Relaxed point defects in MgB9N (R-3m)

Each is one defect in a periodic cell, named by the atoms that it adds and removes. Nearby atoms may have rearranged, and its site needn't be the most stable one. Unless it was free, the lattice is the bulk crystal's, which may come from another functional.

Mn in place of one B atom (B71Mg8MnN8, charge +4), loosely relaxed in r2SCAN:
88
Lattice="-5.4778 -3.1626 6.6623 0 6.3252 6.6623 -5.4778 3.1626 -6.6623" pbc="T T T"
B -6.31 2.649 -5.273
B -4.547 2.643 -5.325
B -5.472 4.195 -5.296
B -3.572 2.088 -4.08
B -5.459 5.328 -4.058
B -7.346 2.056 -3.99
Mg -5.307 3.288 -2.751
Mn -7.888 1.412 -1.464
N -5.451 3.168 -0.67
B -5.441 1.715 -0.331
B -6.714 3.919 -0.339
B -4.167 3.905 -0.324
B -9.518 0.834 0.327
B -3.978 0.837 0.277
B -1.442 0.84 0.334
B -8.213 3.098 0.325
B -2.722 3.066 0.303
B -6.728 5.584 0.314
B -4.174 5.576 0.316
B -5.457 7.795 0.314
B -6.885 0.818 0.403
N -8.194 1.58 0.509
N -2.725 1.574 0.609
N -5.454 6.322 0.619
B -4.576 -0.518 1.263
B -5.424 1.018 1.348
B -7.294 4.212 1.337
B -3.605 4.228 1.347
B -1.835 4.228 1.347
B -2.719 5.763 1.345
B -6.331 -0.535 1.35
B -9.092 4.241 1.371
B -8.171 5.739 1.398
B -3.648 -1.044 2.524
B -7.315 -1.086 2.601
B -5.442 2.148 2.602
B -6.328 3.633 2.577
B -10.072 3.658 2.603
B -4.59 3.659 2.591
B -0.856 3.665 2.609
B -2.714 6.9 2.592
Mg -2.725 1.848 2.664
Mg -5.49 6.344 2.682
B -8.175 6.936 2.676
Mg -8.204 1.582 2.793
B -2.943 -0.398 3.906
Mg -8.227 4.547 3.914
Mg -2.769 4.771 3.903
B -8.193 -0.568 4.039
Mg -5.611 0.089 3.961
B -6.335 2.644 4.04
B -5.489 4.163 4.008
B -3.598 7.418 4.014
B -10.065 2.659 4.052
B -4.6 2.671 4.064
B -0.85 2.659 4.056
B -2.759 0.54 5.31
B -8.196 0.554 5.299
B -9.085 2.089 5.303
B -7.313 2.084 5.297
B -3.631 2.105 5.325
B -1.825 2.069 5.292
B -5.45 5.277 5.262
B -6.247 6.766 5.346
B -4.549 6.827 5.258
N -5.464 0.001 6.032
N -8.203 4.726 5.998
N -2.699 4.731 6.011
B -6.745 0.743 6.341
B -8.196 3.245 6.338
B -6.938 5.442 6.334
B -9.48 5.451 6.326
B -3.991 5.468 6.284
B -1.429 5.474 6.342
B -5.484 -1.464 6.364
B -4.206 0.753 6.369
B -2.709 3.263 6.353
B -6.747 2.415 6.96
B -4.181 2.43 6.997
B -5.448 4.621 6.95
N -5.466 3.162 7.285
Mg -5.681 3.039 9.335
B -3.851 4.346 10.571
B -5.457 1.003 10.716
B -7.341 4.244 10.722
B -5.438 2.13 11.958
B -6.365 3.696 11.978
B -4.566 3.717 11.97

Mn in place of one B atom (B71Mg8MnN8, charge +2, atomic moments summing to 2 μB), loosely relaxed in r2SCAN:
88
Lattice="-5.4778 -3.1626 6.6623 0 6.3252 6.6623 -5.4778 3.1626 -6.6623" pbc="T T T"
B -6.386 2.631 -5.311
B -4.624 2.652 -5.284
B -5.551 4.172 -5.278
B -3.608 2.101 -4.052
B -7.347 2.084 -4.046
B -5.509 5.33 -4.044
Mg -5.49 3.19 -2.762
N -5.458 3.144 -0.666
B -5.361 1.669 -0.393
B -6.757 3.872 -0.304
B -4.183 3.903 -0.325
B -3.961 0.816 0.297
B -1.466 0.83 0.313
Mn -7.181 0.984 0.317
B -2.736 3.064 0.32
B -6.759 5.58 0.331
B -4.196 5.58 0.313
B -5.473 7.805 0.33
B -9.615 0.857 0.362
B -8.294 3.157 0.361
N -2.728 1.579 0.643
N -5.474 6.322 0.648
N -8.606 1.807 0.894
B -6.292 -0.57 1.327
B -4.538 -0.538 1.337
B -5.391 0.99 1.328
B -3.627 4.23 1.344
B -2.742 5.769 1.342
B -1.859 4.235 1.361
B -9.13 4.303 1.384
B -7.347 4.261 1.38
B -8.214 5.797 1.353
B -7.342 -1.057 2.572
B -3.601 -1.082 2.628
B -5.5 2.139 2.577
B -4.615 3.642 2.572
B -10.111 3.682 2.615
B -6.363 3.653 2.611
B -0.892 3.675 2.632
B -8.218 6.904 2.617
B -2.729 6.916 2.573
Mg -2.709 1.601 2.732
Mg -5.454 6.313 2.717
Mg -8.279 1.618 2.985
Mg -5.465 -0.011 3.944
Mg -8.246 4.745 3.903
Mg -2.753 4.744 3.89
B -8.192 -0.576 4.049
B -4.595 2.632 4.022
B -5.452 4.136 4.022
B -3.57 7.4 4.023
B -2.731 -0.577 4.069
B -6.337 2.641 4.053
B -10.098 2.666 4.059
B -0.875 2.661 4.078
B -7.332 7.396 4.058
B -6.264 6.776 5.219
B -8.208 0.551 5.313
B -2.76 0.552 5.318
B -9.1 2.089 5.308
B -7.325 2.087 5.311
B -3.621 2.096 5.293
B -1.857 2.067 5.316
B -5.402 5.259 5.263
B -4.518 6.792 5.265
N -5.484 0.003 6.032
N -8.193 4.737 6.002
N -2.7 4.728 5.976
B -5.523 -1.476 6.321
B -4.226 0.78 6.328
B -8.212 3.25 6.337
B -2.726 3.258 6.333
B -6.87 5.388 6.281
B -3.973 5.459 6.318
B -1.441 5.477 6.33
B -6.764 0.743 6.355
B -9.472 5.495 6.358
B -6.763 2.415 6.983
B -4.196 2.437 6.973
B -5.428 4.602 6.962
N -5.478 3.151 7.31
Mg -5.482 3.123 9.397
B -5.477 1.008 10.737
B -7.316 4.245 10.685
B -3.605 4.24 10.733
B -5.451 2.152 11.979
B -6.362 3.667 11.955
B -4.594 3.697 11.981

Mn in place of one B atom (B71Mg8MnN8, atomic moments summing to 1.8 μB), loosely relaxed in r2SCAN:
88
Lattice="-5.4778 -3.1626 6.6623 0 6.3252 6.6623 -5.4778 3.1626 -6.6623" pbc="T T T"
B -6.396 2.638 -5.308
B -4.627 2.649 -5.278
B -5.564 4.172 -5.283
B -7.364 2.084 -4.055
B -3.604 2.084 -4.044
B -5.518 5.334 -4.047
Mg -5.487 3.178 -2.775
N -5.451 3.165 -0.689
B -5.398 1.667 -0.409
B -6.756 3.874 -0.298
B -4.182 3.908 -0.342
Mn -7.162 1.042 0.194
B -3.994 0.822 0.289
B -1.476 0.827 0.312
B -2.736 3.062 0.311
B -6.759 5.579 0.335
B -4.192 5.581 0.309
B -5.475 7.808 0.335
B -9.604 0.867 0.401
B -8.293 3.133 0.406
N -2.738 1.58 0.64
N -5.474 6.321 0.664
N -8.579 1.777 0.981
B -6.34 -0.541 1.307
B -4.574 -0.512 1.338
B -5.459 1 1.317
B -3.624 4.228 1.333
B -2.74 5.764 1.337
B -1.859 4.233 1.352
B -9.129 4.309 1.386
B -7.342 4.262 1.386
B -8.221 5.8 1.353
B -7.33 -1.083 2.566
B -3.617 -1.065 2.625
B -5.477 2.136 2.575
B -4.601 3.637 2.573
B -10.116 3.691 2.618
B -6.345 3.658 2.621
B -0.899 3.68 2.635
B -8.237 6.92 2.602
B -2.723 6.903 2.58
Mg -2.741 1.568 2.72
Mg -5.462 6.312 2.758
Mg -8.198 1.571 2.943
Mg -5.459 -0.01 3.917
Mg -8.213 4.761 3.909
Mg -2.784 4.763 3.909
B -8.187 -0.592 4.044
B -4.579 2.624 4.021
B -10.094 2.667 4.044
B -5.417 4.13 4.033
B -7.326 7.381 4.024
B -3.551 7.374 4.037
B -2.731 -0.586 4.078
B -6.318 2.646 4.05
B -0.881 2.662 4.079
B -6.266 6.75 5.185
B -2.748 0.535 5.347
B -8.202 0.553 5.303
B -9.094 2.094 5.296
B -7.317 2.09 5.305
B -3.617 2.083 5.306
B -1.853 2.065 5.326
B -5.403 5.257 5.258
B -4.514 6.793 5.267
N -5.48 0.001 6.017
N -8.201 4.737 5.998
N -2.707 4.725 5.986
B -5.514 -1.484 6.347
B -6.76 0.742 6.345
B -8.211 3.256 6.33
B -2.727 3.255 6.334
B -6.871 5.425 6.286
B -3.987 5.467 6.325
B -1.446 5.477 6.336
B -4.214 0.768 6.352
B -9.477 5.501 6.368
B -6.759 2.417 6.979
B -4.196 2.438 6.975
B -5.455 4.624 6.967
N -5.478 3.154 7.313
Mg -5.476 3.156 9.394
B -5.487 1.011 10.742
B -7.304 4.236 10.684
B -3.601 4.24 10.738
B -5.455 2.147 11.992
B -6.354 3.67 11.968
B -4.581 3.689 12.005

Mn in place of one B atom (B71Mg8MnN8, charge -2), loosely relaxed in r2SCAN:
88
Lattice="-5.4778 -3.1626 6.6623 0 6.3252 6.6623 -5.4778 3.1626 -6.6623" pbc="T T T"
B -5.515 4.202 -5.355
B -6.368 2.65 -5.317
B -4.602 2.682 -5.283
B -7.36 2.091 -4.072
B -3.622 2.155 -4.015
Mg -5.446 3.324 -2.763
N -5.479 3.14 -0.667
B -5.49 1.66 -0.354
B -6.76 3.901 -0.338
B -4.172 3.858 -0.296
B -9.506 0.839 0.317
B -6.946 0.827 0.298
B -4.038 0.803 0.274
B -1.464 0.792 0.263
B -8.233 3.07 0.308
B -4.178 5.542 0.318
B -6.761 5.575 0.298
B -2.692 3.007 0.371
B -5.464 7.8 0.365
N -2.757 1.494 0.578
N -8.223 1.583 0.65
N -5.473 6.306 0.657
B -6.372 -0.528 1.327
B -4.608 -0.532 1.322
B -5.488 1.004 1.321
B -7.367 4.228 1.339
B -9.145 4.26 1.336
B -8.228 5.769 1.313
B -3.615 4.186 1.4
B -2.735 5.729 1.36
Mn -1.529 4.038 1.839
B -0.119 2.236 2.482
B -2.813 6.936 2.55
B -7.359 -1.101 2.594
B -3.626 -1.095 2.589
Mg -2.727 1.806 2.629
B -5.508 2.147 2.577
B -6.439 3.623 2.616
B -4.705 3.667 2.561
B -8.222 6.895 2.572
Mg -5.511 6.312 2.721
Mg -8.25 1.522 2.751
B -0.739 4.42 3.376
Mg -5.495 0.04 3.89
B -10.069 2.499 3.922
Mg -8.305 4.699 3.913
Mg -2.966 4.826 3.875
B -2.743 -0.583 4.027
B -4.646 2.646 4.023
B -0.901 2.757 3.991
B -5.518 4.14 4.029
B -7.358 7.392 4.019
B -3.61 7.382 4.03
B -8.218 -0.591 4.08
B -6.391 2.62 4.054
B -10.6 3.974 4.37
B -2.727 0.553 5.279
B -9.091 2 5.29
B -7.333 2.027 5.321
B -3.617 2.082 5.262
B -1.839 2.102 5.271
B -5.497 5.294 5.271
B -6.383 6.824 5.279
B -4.614 6.817 5.271
B -8.185 0.493 5.353
B -10.871 5.249 5.389
N -5.45 -0.039 5.938
N -8.216 4.713 6.019
N -2.739 4.734 5.979
B -5.468 -1.517 6.281
B -4.19 0.727 6.298
B -8.217 3.208 6.341
B -2.736 3.249 6.3
B -6.944 5.467 6.317
B -4.033 5.471 6.308
B -1.441 5.453 6.323
B -6.735 0.677 6.404
B -9.471 5.484 6.398
B -4.195 2.42 6.923
B -5.483 4.64 6.921
B -6.75 2.358 7.002
N -5.465 3.177 7.197
B -4.753 0.596 9.224
Mg -5.668 3.287 9.214
B -7.359 4.227 10.694
B -3.615 4.211 10.691
B -6.343 3.613 11.923
B -4.571 3.634 11.962

Mn in place of one B atom (B71Mg8MnN8, charge -4), loosely relaxed in r2SCAN:
88
Lattice="-5.4778 -3.1626 6.6623 0 6.3252 6.6623 -5.4778 3.1626 -6.6623" pbc="T T T"
B -6.398 2.631 -5.303
B -4.624 2.637 -5.293
B -5.563 4.163 -5.297
B -5.522 5.319 -4.051
B -7.364 2.073 -4.039
B -3.603 2.058 -4.049
Mg -5.579 3.047 -2.767
N -5.456 3.174 -0.698
B -5.46 1.655 -0.366
B -4.185 3.905 -0.359
B -6.766 3.87 -0.319
B -4.017 0.824 0.276
B -1.476 0.815 0.309
Mn -7.173 0.997 0.276
B -2.734 3.057 0.3
B -6.767 5.568 0.317
B -4.189 5.572 0.301
B -5.478 7.8 0.329
B -9.593 0.85 0.383
B -8.268 3.118 0.375
N -2.737 1.574 0.617
N -5.476 6.311 0.664
N -8.613 1.792 0.979
B -6.356 -0.507 1.328
B -4.581 -0.526 1.334
B -5.471 1.028 1.309
B -3.624 4.221 1.327
B -1.858 4.224 1.337
B -2.737 5.758 1.322
B -9.126 4.306 1.373
B -7.338 4.254 1.367
B -8.221 5.789 1.357
B -7.3 -1.096 2.601
B -3.626 -1.035 2.608
B -5.409 2.118 2.594
B -4.61 3.637 2.571
B -10.11 3.689 2.61
B -6.346 3.729 2.627
B -0.9 3.669 2.619
B -8.188 6.874 2.629
B -2.71 6.892 2.575
Mg -2.993 1.432 2.675
Mg -8.008 1.492 2.844
Mg -5.66 6.247 2.8
Mg -5.277 0.064 3.872
Mg -2.85 4.748 3.906
Mg -7.996 4.878 3.929
B -8.196 -0.614 4.04
B -2.802 -0.52 4.024
B -4.57 2.627 4.032
B -10.089 2.661 4.021
B -6.305 2.653 4.035
B -5.464 4.166 4.038
B -3.582 7.347 4.027
B -7.313 7.352 4.019
B -0.892 2.655 4.057
B -6.302 6.807 5.236
B -8.206 0.544 5.288
B -2.756 0.552 5.317
B -9.093 2.086 5.275
B -7.313 2.085 5.284
B -3.624 2.097 5.309
B -1.854 2.073 5.317
B -5.442 5.264 5.282
B -4.559 6.801 5.257
N -5.478 -0.005 6
N -8.218 4.718 5.991
N -2.724 4.723 5.982
B -5.515 -1.5 6.338
B -6.762 0.737 6.326
B -4.205 0.776 6.349
B -8.217 3.246 6.31
B -2.737 3.252 6.34
B -9.49 5.484 6.347
B -6.905 5.482 6.329
B -4.015 5.471 6.326
B -1.454 5.467 6.334
B -6.758 2.412 6.966
B -4.186 2.445 6.974
B -5.463 4.641 6.961
N -5.479 3.153 7.305
Mg -5.401 3.328 9.376
B -5.494 1.008 10.718
B -7.341 4.199 10.704
B -3.614 4.255 10.711
B -5.471 2.13 11.98
B -6.366 3.654 11.968
B -4.592 3.675 11.982

Mn in place of one B atom (B71Mg8MnN8, charge -1, atomic moments summing to 2.8 μB), loosely relaxed in r2SCAN:
88
Lattice="-5.4778 -3.1626 6.6623 0 6.3252 6.6623 -5.4778 3.1626 -6.6623" pbc="T T T"
B -6.344 2.615 -5.309
B -4.577 2.638 -5.32
B -5.465 4.17 -5.323
B -3.607 2.071 -4.057
B -5.466 5.311 -4.068
B -7.335 2.072 -4.043
Mg -5.623 3.207 -2.763
Mn -7.851 1.374 -2.056
N -5.457 3.15 -0.66
B -5.433 1.668 -0.306
B -6.74 3.904 -0.33
B -4.178 3.896 -0.331
B -9.491 0.818 0.295
B -6.887 0.809 0.342
B -3.994 0.824 0.317
B -1.442 0.811 0.324
B -8.198 3.06 0.296
B -2.72 3.053 0.283
B -6.738 5.573 0.323
B -4.181 5.57 0.333
B -5.464 7.786 0.325
N -8.194 1.562 0.633
N -2.717 1.574 0.61
N -5.457 6.307 0.687
B -4.552 -0.54 1.328
B -9.083 4.221 1.342
B -7.315 4.214 1.341
B -3.602 4.216 1.345
B -1.831 4.215 1.33
B -2.716 5.751 1.343
B -6.327 -0.541 1.367
B -5.436 1.002 1.365
B -8.174 5.758 1.355
B -7.33 -1.095 2.618
B -3.601 -1.085 2.615
Mg -2.783 1.88 2.642
B -5.459 2.147 2.619
B -10.075 3.649 2.593
B -6.343 3.66 2.602
B -4.602 3.655 2.601
B -0.862 3.654 2.609
B -8.21 6.882 2.622
B -2.73 6.894 2.603
Mg -8.178 1.55 2.748
Mg -5.739 6.461 2.792
B -2.708 -0.071 3.717
Mg -5.27 -0.103 3.868
Mg -8.343 4.828 3.9
B -10.078 2.651 4.045
B -6.334 2.655 4.05
B -5.489 4.177 4.033
Mg -2.891 4.832 3.964
B -3.622 7.399 4.036
B -8.208 -0.594 4.05
B -4.605 2.683 4.078
B -0.859 2.657 4.055
B -8.207 0.553 5.288
B -2.719 0.589 5.267
B -9.097 2.086 5.304
B -7.326 2.079 5.286
B -3.606 2.125 5.333
B -1.83 2.112 5.321
B -5.453 5.278 5.309
B -4.56 6.817 5.307
B -6.276 6.787 5.361
N -5.457 -0.015 5.972
N -8.2 4.728 6.004
N -2.722 4.728 6.022
B -5.469 -1.504 6.316
B -6.743 0.728 6.305
B -4.175 0.739 6.319
B -8.203 3.244 6.329
B -9.494 5.461 6.335
B -4.004 5.469 6.341
B -2.712 3.255 6.366
B -6.906 5.451 6.356
B -1.443 5.459 6.365
B -6.744 2.402 6.944
B -4.167 2.414 6.99
B -5.455 4.623 6.981
N -5.463 3.141 7.276
Mg -5.754 3.039 9.31
B -4.017 3.943 10.39
B -5.475 0.988 10.717
B -7.361 4.222 10.735
B -4.617 3.629 11.928
B -5.489 2.097 11.987
B -6.386 3.635 11.99

Mn in place of one B atom (B71Mg8MnN8, charge +1, atomic moments summing to 2.8 μB), loosely relaxed in r2SCAN:
88
Lattice="-5.4778 -3.1626 6.6623 0 6.3252 6.6623 -5.4778 3.1626 -6.6623" pbc="T T T"
B -6.401 2.636 -5.307
B -4.634 2.645 -5.268
B -5.571 4.17 -5.274
B -7.375 2.096 -4.054
B -3.609 2.085 -4.037
B -5.524 5.336 -4.043
Mg -5.485 3.206 -2.784
N -5.451 3.148 -0.689
B -5.346 1.657 -0.439
B -6.761 3.86 -0.288
B -4.182 3.905 -0.337
Mn -7.236 1.069 0.088
B -3.981 0.821 0.295
B -1.477 0.827 0.312
B -2.737 3.065 0.318
B -6.761 5.575 0.338
B -4.196 5.581 0.303
B -5.476 7.807 0.337
B -9.61 0.866 0.421
B -8.303 3.132 0.426
N -2.74 1.581 0.644
N -5.477 6.32 0.651
N -8.583 1.777 1.021
B -6.352 -0.512 1.297
B -4.588 -0.512 1.339
B -5.458 1.02 1.287
B -3.627 4.233 1.337
B -2.742 5.77 1.333
B -1.862 4.238 1.359
B -9.137 4.315 1.395
B -7.347 4.267 1.397
B -8.223 5.803 1.357
B -7.339 -1.059 2.559
B -3.632 -1.064 2.645
B -5.491 2.148 2.553
B -4.604 3.644 2.574
B -10.125 3.689 2.621
B -6.352 3.663 2.628
B -0.905 3.681 2.642
B -8.242 6.918 2.609
B -2.714 6.912 2.569
Mg -2.712 1.594 2.729
Mg -5.433 6.297 2.724
Mg -8.206 1.567 2.974
Mg -5.472 -0.004 3.948
Mg -8.259 4.729 3.893
Mg -2.76 4.76 3.907
B -8.187 -0.591 4.049
B -6.321 2.638 4.048
B -4.582 2.607 4.01
B -10.097 2.665 4.047
B -5.417 4.117 4.035
B -7.315 7.389 4.021
B -3.532 7.37 4.028
B -2.727 -0.585 4.086
B -0.881 2.66 4.088
B -6.205 6.754 5.145
B -8.202 0.548 5.31
B -9.095 2.09 5.297
B -7.318 2.085 5.306
B -3.621 2.076 5.305
B -1.857 2.054 5.33
B -5.381 5.244 5.259
B -4.483 6.775 5.252
B -2.755 0.528 5.357
N -5.482 0 6.035
N -8.195 4.74 5.988
N -2.701 4.72 5.989
B -2.728 3.25 6.336
B -8.21 3.255 6.326
B -6.866 5.417 6.253
B -3.975 5.457 6.329
B -1.443 5.477 6.336
B -5.514 -1.481 6.354
B -6.76 0.742 6.355
B -4.22 0.768 6.359
B -9.473 5.501 6.375
B -6.763 2.419 6.979
B -4.201 2.442 6.975
B -5.451 4.627 6.966
N -5.485 3.163 7.312
Mg -5.476 3.129 9.396
B -7.287 4.245 10.672
B -5.487 1.008 10.75
B -3.596 4.232 10.75
B -5.449 2.151 11.995
B -6.348 3.673 11.966
B -4.576 3.693 12.016

Mn in place of one B atom (B71Mg8MnN8, charge +3, atomic moments summing to 2.9 μB), loosely relaxed in r2SCAN:
88
Lattice="-5.4778 -3.1626 6.6623 0 6.3252 6.6623 -5.4778 3.1626 -6.6623" pbc="T T T"
B -6.309 2.633 -5.272
B -4.548 2.643 -5.331
B -5.458 4.187 -5.298
B -3.573 2.085 -4.083
B -5.453 5.323 -4.057
B -7.364 2.087 -3.983
Mg -5.339 3.266 -2.755
Mn -7.895 1.371 -1.545
N -5.452 3.161 -0.672
B -5.41 1.701 -0.319
B -6.729 3.908 -0.346
B -4.169 3.905 -0.326
B -9.498 0.839 0.312
B -3.97 0.838 0.301
B -1.445 0.831 0.349
B -8.204 3.08 0.314
B -2.719 3.066 0.299
B -6.729 5.583 0.314
B -4.172 5.579 0.317
B -5.455 7.792 0.315
B -6.874 0.818 0.377
N -8.184 1.572 0.611
N -2.713 1.583 0.635
N -5.452 6.318 0.64
B -6.319 -0.543 1.349
B -4.572 -0.515 1.263
B -5.416 1.018 1.348
B -7.296 4.214 1.334
B -3.601 4.23 1.345
B -1.831 4.229 1.34
B -2.715 5.765 1.343
B -9.084 4.23 1.366
B -8.168 5.744 1.394
B -3.647 -1.052 2.51
B -7.313 -1.088 2.597
B -5.443 2.15 2.603
B -6.322 3.642 2.577
B -10.069 3.654 2.603
B -4.584 3.658 2.593
B -0.852 3.662 2.602
B -2.713 6.897 2.596
Mg -2.732 1.865 2.681
Mg -5.516 6.352 2.71
B -8.229 6.929 2.681
Mg -8.212 1.592 2.759
B -2.935 -0.337 3.859
Mg -8.221 4.574 3.899
Mg -2.779 4.771 3.927
B -8.193 -0.566 4.034
Mg -5.598 0.086 3.95
B -6.333 2.65 4.039
B -5.476 4.165 4.014
B -3.598 7.419 4.017
B -10.071 2.662 4.058
B -4.598 2.678 4.069
B -0.854 2.661 4.055
B -8.197 0.56 5.294
B -2.773 0.579 5.288
B -9.083 2.092 5.304
B -7.314 2.087 5.292
B -3.624 2.119 5.335
B -1.835 2.089 5.302
B -5.429 5.266 5.278
B -4.523 6.828 5.28
B -6.195 6.759 5.37
N -5.462 0.001 6.024
N -8.194 4.739 5.988
N -2.7 4.731 6.006
B -6.745 0.744 6.335
B -8.194 3.253 6.333
B -6.911 5.441 6.339
B -9.479 5.468 6.313
B -3.976 5.469 6.3
B -5.484 -1.468 6.361
B -4.199 0.753 6.365
B -2.703 3.263 6.361
B -1.434 5.467 6.357
B -6.742 2.417 6.959
B -4.174 2.43 7.012
B -5.446 4.617 6.957
N -5.458 3.157 7.295
Mg -5.711 3.024 9.336
B -3.927 4.302 10.514
B -5.465 1.002 10.715
B -7.347 4.242 10.73
B -4.621 3.704 11.941
B -5.458 2.131 11.965
B -6.384 3.682 11.993

Mn in place of one B atom (B71Mg8MnN8, charge -3, atomic moments summing to 0.6 μB), loosely relaxed in r2SCAN:
88
Lattice="-5.4778 -3.1626 6.6623 0 6.3252 6.6623 -5.4778 3.1626 -6.6623" pbc="T T T"
B -6.387 2.634 -5.302
B -4.615 2.64 -5.286
B -5.551 4.166 -5.29
B -5.511 5.327 -4.051
B -7.359 2.074 -4.049
B -3.591 2.065 -4.044
Mg -5.51 3.098 -2.769
N -5.45 3.173 -0.691
B -5.451 1.653 -0.366
B -6.753 3.88 -0.315
B -4.179 3.905 -0.35
B -4.005 0.822 0.283
B -1.467 0.819 0.313
Mn -7.168 0.992 0.27
B -2.727 3.056 0.305
B -6.754 5.575 0.324
B -4.18 5.573 0.308
B -5.468 7.802 0.333
B -9.585 0.853 0.391
B -8.265 3.123 0.388
N -2.728 1.573 0.63
N -5.464 6.315 0.671
N -8.599 1.795 0.983
B -6.348 -0.508 1.328
B -4.571 -0.526 1.333
B -5.461 1.02 1.311
B -3.611 4.223 1.332
B -1.846 4.227 1.34
B -2.724 5.759 1.327
B -9.116 4.308 1.379
B -7.328 4.257 1.373
B -8.212 5.795 1.355
B -7.294 -1.095 2.599
B -3.611 -1.053 2.607
B -5.418 2.12 2.593
B -4.591 3.638 2.58
B -10.101 3.693 2.617
B -6.329 3.693 2.621
B -0.891 3.676 2.625
B -8.2 6.902 2.614
B -2.703 6.895 2.578
Mg -2.924 1.47 2.696
Mg -5.594 6.273 2.808
Mg -8.02 1.485 2.852
Mg -5.323 0.038 3.878
Mg -8.04 4.833 3.918
Mg -2.826 4.766 3.912
B -8.185 -0.614 4.047
B -6.298 2.648 4.04
B -4.565 2.642 4.039
B -10.08 2.661 4.025
B -5.441 4.158 4.039
B -7.314 7.37 4.033
B -3.566 7.35 4.033
B -2.766 -0.556 4.051
B -0.881 2.659 4.062
B -6.285 6.797 5.228
B -8.2 0.544 5.294
B -2.743 0.547 5.331
B -9.087 2.085 5.281
B -7.309 2.084 5.289
B -3.613 2.095 5.312
B -1.844 2.076 5.32
B -5.43 5.263 5.278
B -4.544 6.801 5.261
N -5.471 -0.003 6.002
N -8.208 4.719 5.988
N -2.709 4.726 5.985
B -5.505 -1.495 6.343
B -6.754 0.737 6.329
B -8.207 3.248 6.314
B -2.725 3.256 6.336
B -6.895 5.479 6.32
B -4.003 5.468 6.328
B -1.444 5.472 6.338
B -4.198 0.773 6.351
B -9.476 5.487 6.353
B -6.747 2.413 6.966
B -4.181 2.441 6.976
B -5.453 4.64 6.962
N -5.469 3.153 7.308
Mg -5.433 3.256 9.385
B -5.484 1.01 10.728
B -7.324 4.203 10.703
B -3.596 4.248 10.727
B -5.459 2.135 11.987
B -6.354 3.66 11.973
B -4.581 3.678 11.994
